Relaxed structures from a DFT study of an O vacancy near the interface of amorphous HfO2 on amorphous InGa3Zn2O8

They can include metastable forms and reference structures, such as a clean host or a free molecule. Learned potentials proposed many of the starting structures, and made any amorphous part.

A periodic cell (Ga30Hf40In10O159Zn20), relaxed in r2SCAN:
259
Lattice="11 0 0 0 11 0 0 0 25.96" pbc="T T T"
O 6.314 8.381 0.007
Ga 0.873 4.843 0.199
O 0.636 1.327 0.371
Ga 1.828 9.352 0.561
O 4.526 5.746 0.724
O 4.303 10.988 0.657
O 0.586 8.017 0.787
O 10.283 5.832 0.944
O 3.473 8.464 0.911
Zn 4.777 1.89 0.999
In 9.731 2.447 1.099
O 7.702 9.965 1.329
Zn 7.287 0.86 1.733
O 1.847 5.508 1.677
O 7.196 5.879 1.722
Zn 7.1 7.982 1.804
In 9.789 9.833 1.848
O 1.029 10.359 1.934
Ga 1.402 1.298 2.13
O 6.236 2.622 2.14
Zn 5.744 4.577 2.121
Ga 4.522 9.783 2.101
O 3.16 2.029 2.173
Ga 0.519 6.776 2.266
O 9.068 7.797 2.343
O 0.59 3.039 2.373
O 9.339 0.876 2.485
In 3.478 6.78 2.464
O 8.897 3.729 2.562
Ga 8.904 5.614 2.558
Zn 2.649 3.846 2.691
O 5.25 8.089 2.859
O 5.782 0.068 3.005
O 1.712 7.867 3.154
O 4.251 4.92 3.364
O 3.342 10.178 3.463
O 10.606 5.798 3.556
Zn 4.054 1.015 3.712
Zn 7.572 2.861 3.653
Ga 1.504 9.675 3.74
Ga 0.184 4.074 3.888
O 10.313 9.67 4.002
O 1.182 0.773 4.059
O 8.197 6.07 4.312
In 10.099 0.822 4.536
O 1.92 4.28 4.547
In 9.081 7.969 4.511
Ga 6.77 10.688 4.498
Ga 5.478 7.896 4.713
O 7.126 8.916 4.681
O 3.496 6.921 4.867
O 8.034 1.033 4.952
O 10.267 2.987 5.05
O 6.577 3.628 5.052
Ga 3.48 5.07 5.152
O 3.695 1.994 5.262
Ga 7.252 5.205 5.603
O 1.628 9.341 5.597
O 5.937 6.471 5.742
O 5.908 0.276 6.005
In 1.911 1.284 6.025
Ga 2.78 8.053 6.117
Zn 5.083 2.924 6.16
O 4.59 8.734 6.309
O 9.769 7.933 6.468
O 10.851 0.389 6.588
Zn 0.02 9.381 6.702
Ga 7.499 1.161 6.817
Ga 10.471 3.441 6.822
O 4.075 4.555 6.821
Ga 4.761 10.409 7.111
O 1.1 2.712 7.33
O 8.019 5.168 7.304
O 10.62 5.197 7.259
O 3.059 0.059 7.391
Zn 5.711 7.32 7.413
O 6.333 2.393 7.544
O 9.141 2.363 7.607
Ga 9.176 6.617 7.617
O 2.074 7.476 7.712
O 8.391 10.774 7.759
O 7.45 7.68 8.249
Ga 9.956 0.705 8.291
Zn 0.996 5.914 8.281
O 5.794 10.379 8.615
Ga 4.28 4.722 8.728
O 0.428 9.879 8.668
In 7.712 3.584 8.823
O 4.596 6.753 8.866
Ga 7.509 9.47 8.855
Ga 2.224 10.406 8.905
Zn 1.867 2.695 9.01
O 3.851 2.919 9.144
Zn 5.526 1.541 9.167
O 10.262 6.903 9.203
Ga 2.913 7.456 9.435
O 6.045 4.707 9.471
O 2.48 5.515 9.588
O 3.482 9.247 9.592
O 7.363 1.736 9.783
O 1.998 0.84 9.984
Ga 10.774 8.718 9.996
O 9.009 9.331 10.089
O 10.037 1.127 10.153
In 6.379 6.686 10.161
O 8.94 4.132 10.537
O 6.506 8.907 10.528
O 1.385 7.859 10.592
Ga 9.623 5.868 10.66
Ga 4.917 9.939 10.652
O 4.924 0.76 10.816
O 1.37 3.234 10.802
Ga 8.337 1.03 11.08
Zn 0.618 0.441 11.247
In 3.416 2.099 11.194
O 8.217 6.861 11.182
Ga 2.075 4.932 11.402
O 0.077 5.327 11.631
Ga 8.049 8.796 11.679
In 10.46 3.149 11.848
O 3.717 4.066 11.835
O 5.138 6.617 11.842
O 0.107 9.624 11.845
O 8.161 10.65 12.313
O 4.554 9.413 12.376
Zn 7.534 4.013 12.491
Ga 5.266 4.896 12.48
Ga 1.125 8.089 12.48
O 7.948 2.112 12.584
O 2.744 0.974 12.823
O 2.084 6.334 12.79
O 10.921 1.341 12.887
Zn 5.678 8.016 13.115
O 10.579 7.421 13.371
O 7.58 8.244 13.368
Zn 10.09 10.456 13.357
O 1.085 3.664 13.461
O 9.355 4.323 13.525
Zn 3.405 10.256 13.545
Hf 0.148 5.49 13.779
O 2.138 8.626 14.019
Hf 7.372 0.857 14.14
Hf 1.635 1.913 14.161
O 4.359 5.251 14.236
Zn 8.965 7.561 14.508
Hf 3.156 6.865 14.601
O 5.673 1.944 14.866
O 4.903 7.882 14.91
O 8.736 10.644 14.895
O 0.256 10.525 14.987
O 6.043 10.478 15.187
O 8.547 2.138 15.306
O 1.583 5.702 15.258
Hf 5.062 3.787 15.356
O 2.977 10.882 15.357
O 3.082 2.861 15.465
O 9.973 5.846 15.517
O 6.921 4.793 15.581
Hf 8.794 4.141 15.66
O 0.649 1.836 15.911
Hf 9.922 0.767 16.116
Hf 1.486 9.405 16.08
O 7.974 7.778 16.16
Hf 4.672 0.542 16.273
Hf 6.169 8.715 16.308
O 2.659 7.654 16.528
O 10.909 8.033 16.703
O 10.927 3.998 16.946
Hf 0.577 6.101 16.978
Hf 1.833 2.951 17.198
O 5.097 4.046 17.28
O 4.732 9.773 17.44
O 8.383 4.302 17.628
O 5.445 7.204 17.571
O 10.028 10.341 17.559
O 6.013 1.19 17.676
Hf 9.067 8.462 17.784
O 2.103 10.066 17.833
O 3.474 1.75 17.852
O 9.503 1.802 17.89
Hf 6.744 5.58 17.859
O 7.354 9.608 17.948
O 2.105 4.844 17.954
Hf 3.607 8.082 18.358
O 1.023 1.757 18.666
O 8.141 6.81 18.712
Hf 10.028 3.624 18.819
O 10.697 5.746 18.834
Hf 5.239 2.76 18.889
O 1.643 7.546 19.012
Hf 2.673 0.435 19.322
Hf 10.149 0.446 19.263
Hf 6.544 10.997 19.313
O 6.101 4.698 19.504
O 3.81 6.406 19.611
O 10.076 8.367 19.567
O 6.952 2.072 19.852
Hf 1.764 5.641 19.875
O 4.657 0.912 19.985
O 3.436 9.423 19.988
O 8.438 10.794 20.142
O 8.819 4.481 20.185
O 0.817 10.703 20.173
O 0.708 3.921 20.267
Hf 9.422 6.438 20.423
O 9.866 2.085 20.482
O 4.14 3.415 20.457
Hf 0.873 8.715 20.54
O 6.198 9.771 20.964
O 2.364 1.573 21.131
Hf 4.71 5.318 21.177
Hf 7.621 3.278 21.323
O 0.372 6.736 21.267
O 8.072 7.663 21.338
Hf 0.578 2.344 21.509
O 2.641 5.575 21.713
Hf 4.392 9.04 21.835
Hf 8.145 9.602 21.844
O 10.29 9.451 21.95
Hf 4.188 2.003 22.045
O 6.603 4.891 22.015
O 5.296 7.176 21.984
O 2.305 8.409 22.07
O 9.098 5.626 22.418
O 6.208 2.141 22.514
O 4.22 10.948 22.514
O 4.217 3.978 22.916
Hf 7.241 6.65 22.945
O 8.679 2.812 22.98
O 0.465 3.491 23.122
Hf 1.647 6.742 23.066
O 0.437 0.938 23.219
O 7.238 8.684 23.512
O 8.704 10.746 23.507
Hf 10.699 10.154 23.763
Hf 9.634 4.395 23.909
O 3.168 1.699 24.018
O 0.352 8.194 23.95
O 4.288 8.909 24
Hf 7.097 2.192 24.419
O 3.121 6.362 24.386
O 0.327 5.781 24.503
O 5.815 5.966 24.47
Hf 3.932 10.841 24.556
O 6.077 0.29 24.67
Hf 1.262 2.181 24.659
O 8.531 6.494 24.694
Hf 4.146 4.486 24.807
O 1.923 10.278 24.948
O 8.028 3.906 25.115
Hf 7.516 9.963 25.165
O 5.414 2.991 25.401
Hf 10.217 7.353 25.393
Hf 4.654 7.459 25.363
O 10.679 3.49 25.529
O 2.334 3.82 25.472
O 9.629 9.401 25.522
Zn 7.213 5.487 25.827
O 8.206 1.253 25.886

A periodic cell (Ga30Hf40In10O159Zn20), relaxed in r2SCAN:
259
Lattice="11 0 0 0 11 0 0 0 25.96" pbc="T T T"
O 6.323 8.372 0.011
Ga 0.871 4.832 0.213
O 0.64 1.319 0.368
Ga 1.831 9.341 0.56
O 4.52 5.74 0.722
O 4.304 10.984 0.658
O 0.619 7.978 0.766
O 10.276 5.816 0.949
O 3.48 8.461 0.914
Zn 4.777 1.886 1.007
In 9.725 2.444 1.099
O 7.694 9.964 1.338
Zn 7.282 0.858 1.74
O 1.848 5.5 1.686
O 7.198 5.877 1.721
Zn 7.106 7.978 1.811
In 9.784 9.843 1.851
O 1.021 10.347 1.924
Ga 1.4 1.296 2.129
O 6.238 2.612 2.145
Ga 4.525 9.779 2.104
O 3.159 2.025 2.174
Zn 5.763 4.568 2.152
Ga 0.517 6.77 2.269
O 9.088 7.8 2.325
O 0.587 3.038 2.368
O 9.338 0.877 2.487
In 3.476 6.78 2.47
O 8.885 3.719 2.559
Ga 8.907 5.599 2.555
Zn 2.659 3.843 2.692
O 5.254 8.086 2.859
O 5.777 0.063 3.014
O 1.704 7.865 3.156
O 4.257 4.923 3.364
O 3.335 10.173 3.454
O 10.604 5.789 3.558
Zn 4.047 1.007 3.717
Zn 7.585 2.835 3.669
Ga 1.497 9.674 3.737
Ga 0.197 4.07 3.893
O 10.319 9.673 3.998
O 1.184 0.77 4.051
O 8.188 6.079 4.293
In 10.104 0.823 4.542
O 1.932 4.281 4.541
In 9.093 7.967 4.498
Ga 6.773 10.685 4.503
Ga 5.49 7.896 4.713
O 7.139 8.914 4.667
O 8.036 1.036 4.946
O 3.498 6.927 4.862
O 10.268 2.985 5.044
O 6.563 3.637 5.03
Ga 3.487 5.077 5.153
O 3.697 1.973 5.274
Ga 7.255 5.205 5.588
O 1.641 9.357 5.596
O 5.939 6.469 5.741
O 5.928 0.267 6.019
In 1.916 1.25 6.035
Ga 2.796 8.069 6.114
Zn 5.086 2.919 6.158
O 4.608 8.736 6.306
O 9.787 7.935 6.448
O 10.858 0.379 6.587
Zn 0.035 9.377 6.71
Ga 7.519 1.158 6.825
Ga 10.475 3.439 6.821
O 4.08 4.554 6.815
Ga 4.783 10.402 7.128
O 10.649 5.204 7.215
O 1.1 2.697 7.32
O 8.044 5.162 7.272
O 3.079 0.046 7.408
Zn 5.736 7.317 7.416
O 6.345 2.394 7.536
O 9.143 2.34 7.581
Ga 9.199 6.611 7.591
O 2.094 7.494 7.71
O 8.406 10.763 7.765
O 7.478 7.67 8.241
Ga 9.963 0.704 8.301
Zn 1.015 5.921 8.255
O 5.816 10.355 8.629
Ga 4.29 4.727 8.722
O 0.447 9.889 8.672
In 7.73 3.588 8.808
O 4.615 6.757 8.866
Ga 7.536 9.453 8.861
Ga 2.248 10.404 8.927
Zn 1.88 2.701 8.993
O 3.861 2.922 9.133
Zn 5.532 1.566 9.166
O 10.301 6.925 9.161
Ga 2.932 7.456 9.435
O 6.059 4.708 9.452
O 2.49 5.519 9.569
O 3.499 9.245 9.625
O 7.367 1.748 9.785
O 2 0.845 9.989
Ga 10.799 8.712 9.987
O 9.036 9.315 10.098
O 10.021 1.125 10.167
In 6.398 6.671 10.171
O 9.152 4.119 10.294
O 6.537 8.888 10.535
Ga 9.659 5.862 10.596
O 1.404 7.861 10.593
Ga 4.957 9.938 10.656
O 4.919 0.761 10.793
O 1.378 3.238 10.778
Ga 8.307 1.054 11.11
Zn 0.606 0.447 11.237
In 3.417 2.099 11.188
O 8.251 6.83 11.163
Ga 2.072 4.938 11.385
O 0.102 5.364 11.614
Ga 8.082 8.77 11.682
In 10.457 3.162 11.77
O 3.709 4.074 11.803
O 5.131 6.636 11.841
O 0.136 9.629 11.851
O 8.167 10.642 12.318
O 4.645 9.463 12.41
Ga 5.246 4.901 12.45
Ga 1.151 8.091 12.482
O 7.873 2.096 12.631
O 2.763 0.984 12.84
Zn 7.426 3.987 12.842
O 2.111 6.34 12.787
O 10.919 1.364 12.873
Zn 5.705 8.011 13.132
O 1.141 3.693 13.414
O 10.61 7.439 13.39
O 7.617 8.212 13.369
Zn 10.123 10.441 13.356
O 9.427 4.264 13.475
Zn 3.426 10.264 13.537
Hf 0.17 5.497 13.746
O 2.183 8.62 14.015
Hf 7.385 0.773 14.15
Hf 1.623 1.95 14.126
O 4.36 5.218 14.249
Zn 8.986 7.545 14.538
Hf 3.182 6.839 14.603
O 5.641 1.838 14.855
O 4.942 7.838 14.933
O 8.78 10.564 14.895
O 0.3 10.518 14.993
O 7.016 4.434 15.078
O 6.083 10.416 15.236
O 8.582 2.044 15.3
Hf 5.09 3.721 15.315
O 1.592 5.695 15.252
O 3.025 10.817 15.382
O 3.078 2.844 15.469
O 9.981 5.817 15.477
Hf 8.858 4.051 15.607
O 0.635 1.858 15.879
Hf 9.952 0.72 16.111
Hf 1.533 9.39 16.069
O 7.979 7.703 16.209
Hf 4.7 0.502 16.281
Hf 6.189 8.67 16.347
O 2.683 7.638 16.536
O 10.914 8.02 16.696
O 10.915 3.991 16.954
Hf 0.566 6.083 16.953
Hf 1.829 2.94 17.184
O 5.306 4.058 17.229
O 8.31 4.374 17.518
O 4.767 9.746 17.499
O 5.446 7.183 17.623
O 10.046 10.334 17.586
O 6.024 1.178 17.688
Hf 9.103 8.46 17.8
O 2.129 10.051 17.838
O 3.494 1.777 17.857
O 9.505 1.814 17.882
O 2.105 4.833 17.947
Hf 6.755 5.632 18.041
O 7.387 9.6 17.956
Hf 3.6 8.081 18.378
O 1.033 1.73 18.645
Hf 10 3.644 18.809
O 10.68 5.756 18.82
O 8.143 6.862 18.798
Hf 5.248 2.756 18.878
O 1.643 7.544 19.021
Hf 2.672 0.439 19.32
Hf 10.145 0.465 19.271
Hf 6.544 10.98 19.314
O 6.069 4.708 19.593
O 3.797 6.395 19.638
O 10.097 8.371 19.585
O 6.944 2.083 19.856
Hf 1.763 5.64 19.868
O 4.657 0.902 19.983
O 3.399 9.417 20.017
O 8.755 4.505 20.126
O 0.673 3.921 20.238
O 0.813 10.714 20.176
O 8.436 10.803 20.156
Hf 9.448 6.441 20.448
O 9.849 2.111 20.483
O 4.141 3.401 20.457
Hf 0.898 8.727 20.551
O 6.199 9.753 20.966
O 2.355 1.584 21.13
Hf 4.684 5.299 21.23
Hf 7.622 3.28 21.34
O 0.384 6.738 21.27
O 8.102 7.66 21.374
Hf 0.569 2.353 21.512
O 2.614 5.543 21.721
Hf 4.391 9.032 21.848
Hf 8.153 9.603 21.857
Hf 4.186 1.993 22.043
O 5.299 7.165 21.994
O 10.301 9.46 21.957
O 6.598 4.875 22.06
O 2.308 8.396 22.096
O 9.103 5.579 22.394
O 6.208 2.136 22.513
O 4.216 10.942 22.515
O 4.209 3.967 22.93
O 8.677 2.803 22.995
Hf 7.243 6.641 22.953
O 0.466 3.496 23.121
Hf 1.639 6.728 23.078
O 0.433 0.94 23.217
O 7.243 8.68 23.524
O 8.711 10.741 23.519
Hf 10.707 10.151 23.774
Hf 9.627 4.393 23.928
O 0.333 8.179 23.948
O 3.165 1.69 24.02
O 4.295 8.906 24.005
Hf 7.093 2.182 24.425
O 3.128 6.358 24.381
O 0.325 5.772 24.515
O 5.819 5.962 24.479
Hf 3.93 10.837 24.56
O 6.074 0.283 24.667
Hf 1.262 2.178 24.658
O 8.546 6.452 24.678
Hf 4.145 4.482 24.828
O 1.918 10.263 24.942
O 8.03 3.885 25.141
Hf 7.516 9.963 25.174
O 5.412 2.982 25.404
Hf 10.213 7.348 25.405
Hf 4.659 7.454 25.37
O 10.681 3.479 25.529
O 2.333 3.814 25.479
O 9.632 9.393 25.536
Zn 7.208 5.472 25.831
O 8.202 1.234 25.886

A periodic cell (Ga30Hf40In10O159Zn20, charge +2), relaxed in r2SCAN:
259
Lattice="11 0 0 0 11 0 0 0 25.96" pbc="T T T"
O 6.313 8.393 0.019
Ga 0.864 4.865 0.194
O 0.61 1.314 0.334
Ga 1.827 9.346 0.538
O 4.516 5.75 0.728
O 4.296 10.979 0.667
O 0.599 8.001 0.785
O 10.264 5.838 0.944
O 3.467 8.459 0.921
Zn 4.769 1.887 0.976
In 9.723 2.432 1.067
O 7.688 9.962 1.356
Zn 7.274 0.852 1.742
O 1.83 5.505 1.688
O 7.187 5.87 1.709
Zn 7.09 7.973 1.803
In 9.778 9.829 1.843
O 1.024 10.348 1.913
Ga 1.392 1.279 2.087
O 6.219 2.608 2.144
Zn 5.723 4.567 2.067
Ga 4.515 9.76 2.102
O 3.148 2.01 2.153
O 0.588 3.016 2.346
Ga 0.507 6.774 2.272
O 9.061 7.788 2.333
O 9.343 0.867 2.478
Ga 8.9 5.603 2.516
In 3.469 6.765 2.453
O 8.917 3.719 2.55
Zn 2.617 3.828 2.656
O 5.248 8.061 2.871
O 5.775 0.041 3.01
O 1.699 7.849 3.179
O 4.241 4.872 3.345
O 3.342 10.15 3.474
Zn 7.573 2.858 3.606
O 10.583 5.792 3.558
Zn 4.058 1.005 3.664
Ga 1.5 9.661 3.714
Ga 0.148 4.049 3.844
O 1.178 0.732 4.04
O 10.326 9.63 4.009
O 8.167 6.039 4.288
In 10.1 0.786 4.505
O 1.882 4.258 4.53
In 9.091 7.921 4.488
Ga 6.76 10.617 4.483
Ga 5.501 7.825 4.715
O 7.129 8.851 4.706
O 3.502 6.879 4.844
O 8.043 0.93 4.953
O 10.245 2.936 5.001
O 6.635 3.52 5.096
Ga 3.455 5.019 5.099
O 3.712 1.918 5.26
Ga 7.234 5.152 5.551
O 1.655 9.352 5.601
O 5.897 6.379 5.741
O 5.912 0.193 6.02
In 1.952 1.125 5.985
Zn 5.108 2.828 6.137
Ga 2.807 8.044 6.058
O 4.625 8.625 6.378
O 9.751 7.87 6.47
O 10.858 0.308 6.585
Zn 0.016 9.309 6.661
Ga 7.5 1.065 6.775
Ga 10.533 3.342 6.757
O 4.059 4.469 6.771
Ga 4.801 10.31 7.143
O 1.175 2.646 7.232
O 10.489 5.1 7.22
O 7.884 5.181 7.316
O 3.102 10.969 7.425
Zn 5.666 7.131 7.455
O 6.364 2.316 7.568
O 9.183 2.271 7.556
Ga 9.094 6.593 7.623
O 2.15 7.403 7.664
O 8.361 10.712 7.799
Zn 0.891 5.978 8.032
Ga 9.964 0.597 8.245
O 7.397 7.59 8.292
In 7.835 3.541 8.649
Ga 3.952 4.597 8.622
O 0.479 9.736 8.643
O 5.825 10.334 8.666
Zn 1.801 2.36 8.937
Ga 7.505 9.375 8.886
Ga 2.273 10.216 8.894
O 4.613 6.41 8.968
O 3.815 2.825 9.141
Zn 5.605 1.426 9.161
O 10.271 6.861 9.165
O 2.294 5.378 9.383
Ga 2.897 7.327 9.412
O 3.584 9.075 9.562
O 7.378 1.843 9.922
O 2.072 0.647 9.993
O 6.384 4.465 9.979
Ga 10.799 8.654 10.013
O 10.043 0.952 10.091
O 9.02 9.264 10.102
In 6.448 6.549 10.256
O 9.124 4.041 10.416
Ga 9.694 5.798 10.634
O 1.439 7.79 10.595
O 6.527 8.793 10.574
O 1.144 2.951 10.66
Ga 4.948 9.844 10.702
O 4.979 0.692 10.828
Ga 8.409 0.871 11.037
Ga 1.786 4.617 11.053
Zn 0.631 0.407 11.246
In 3.414 1.976 11.162
O 8.313 6.788 11.21
Zn 7.211 3.436 11.346
O 3.511 4.088 11.584
O 0.187 5.335 11.62
Ga 8.111 8.708 11.704
O 0.134 9.569 11.842
In 10.339 3.058 11.964
O 5.333 6.58 11.992
O 8.139 10.606 12.322
O 4.574 9.357 12.434
O 7.961 2.145 12.501
Ga 4.029 5.518 12.539
Ga 1.213 8.086 12.503
O 2.783 0.948 12.821
O 2.371 6.442 12.838
O 10.93 1.278 12.883
Zn 5.797 8.051 13.241
O 1.291 3.627 13.356
O 10.714 7.342 13.351
O 7.709 8.206 13.414
Zn 10.123 10.415 13.397
O 9.671 4.211 13.597
Zn 3.453 10.254 13.612
Hf 0.297 5.435 13.799
Hf 7.357 0.851 14.139
O 2.123 8.69 14.109
Hf 1.686 1.885 14.199
O 4.218 5.305 14.352
Zn 9.048 7.493 14.59
O 5.623 1.925 14.805
Hf 3.162 7.054 14.839
O 6.904 4.58 14.885
O 8.752 10.67 14.895
O 4.965 7.929 14.997
O 0.284 10.639 14.996
O 6.059 10.518 15.223
O 8.496 2.138 15.284
Hf 5.104 3.804 15.315
O 1.623 5.743 15.322
O 2.966 10.945 15.385
O 3.095 2.837 15.492
Hf 8.701 4.168 15.452
O 9.978 5.877 15.459
O 0.604 1.96 15.897
Hf 9.909 0.854 16.118
O 7.976 7.794 16.242
Hf 1.416 9.519 16.188
Hf 4.664 0.62 16.303
Hf 6.212 8.806 16.422
O 2.642 7.808 16.64
O 10.882 8.083 16.694
O 10.928 4.073 16.986
Hf 0.504 6.119 16.982
Hf 1.815 3.032 17.217
O 5.33 4.142 17.209
O 8.282 4.495 17.416
O 4.749 9.871 17.508
O 10.123 10.426 17.559
O 6.007 1.28 17.686
O 5.445 7.304 17.658
Hf 9.107 8.561 17.825
O 3.484 1.878 17.899
O 9.454 1.884 17.883
O 2.1 10.198 17.889
O 2.099 4.933 17.97
O 7.408 9.737 17.957
Hf 6.769 5.747 18.056
Hf 3.6 8.192 18.466
O 1.006 1.838 18.671
Hf 9.954 3.724 18.782
O 10.655 5.86 18.83
O 8.139 6.98 18.819
Hf 5.248 2.867 18.888
O 1.637 7.663 19.079
Hf 6.544 0.102 19.347
Hf 10.138 0.548 19.28
Hf 2.673 0.55 19.368
O 6.018 4.821 19.574
O 10.086 8.475 19.605
O 3.785 6.505 19.671
O 6.948 2.185 19.857
Hf 1.743 5.739 19.89
O 4.671 1 20.011
O 3.419 9.536 20.047
O 8.683 4.6 20.054
O 0.626 4.024 20.239
O 0.796 10.822 20.217
O 8.441 10.889 20.18
O 9.815 2.211 20.473
O 4.135 3.477 20.464
Hf 9.437 6.504 20.461
Hf 0.866 8.826 20.606
O 6.206 9.826 20.968
O 2.355 1.681 21.151
Hf 4.677 5.362 21.236
O 0.363 6.817 21.295
Hf 7.661 3.348 21.361
O 8.117 7.718 21.406
Hf 0.555 2.438 21.497
O 2.601 5.602 21.729
Hf 4.401 9.095 21.869
Hf 8.146 9.668 21.876
O 6.586 4.924 22.05
O 5.307 7.223 22.011
O 10.293 9.521 21.989
Hf 4.201 2.06 22.052
O 2.316 8.457 22.105
O 9.079 5.562 22.361
O 4.223 0.002 22.526
O 6.226 2.194 22.514
O 4.207 4.019 22.93
Hf 7.229 6.683 22.949
O 8.692 2.826 23.014
O 0.468 3.55 23.12
Hf 1.639 6.789 23.087
O 0.426 0.99 23.204
O 7.23 8.728 23.535
O 8.698 10.794 23.545
Hf 10.703 10.213 23.802
Hf 9.623 4.432 23.935
O 3.17 1.74 24.037
O 0.333 8.234 23.966
O 4.293 8.95 24.015
Hf 7.101 2.207 24.426
O 3.119 6.39 24.395
O 0.32 5.816 24.512
O 5.812 5.993 24.482
Hf 1.256 2.216 24.642
Hf 3.924 10.883 24.565
O 6.064 0.324 24.683
O 8.551 6.47 24.655
Hf 4.135 4.506 24.83
O 1.915 10.292 24.938
O 8.037 3.902 25.156
Hf 7.502 9.993 25.186
O 5.414 3.017 25.413
Hf 10.205 7.383 25.4
Hf 4.653 7.486 25.358
O 10.683 3.506 25.525
O 2.327 3.845 25.486
O 9.619 9.421 25.551
Zn 7.207 5.496 25.811
O 8.192 1.246 25.902
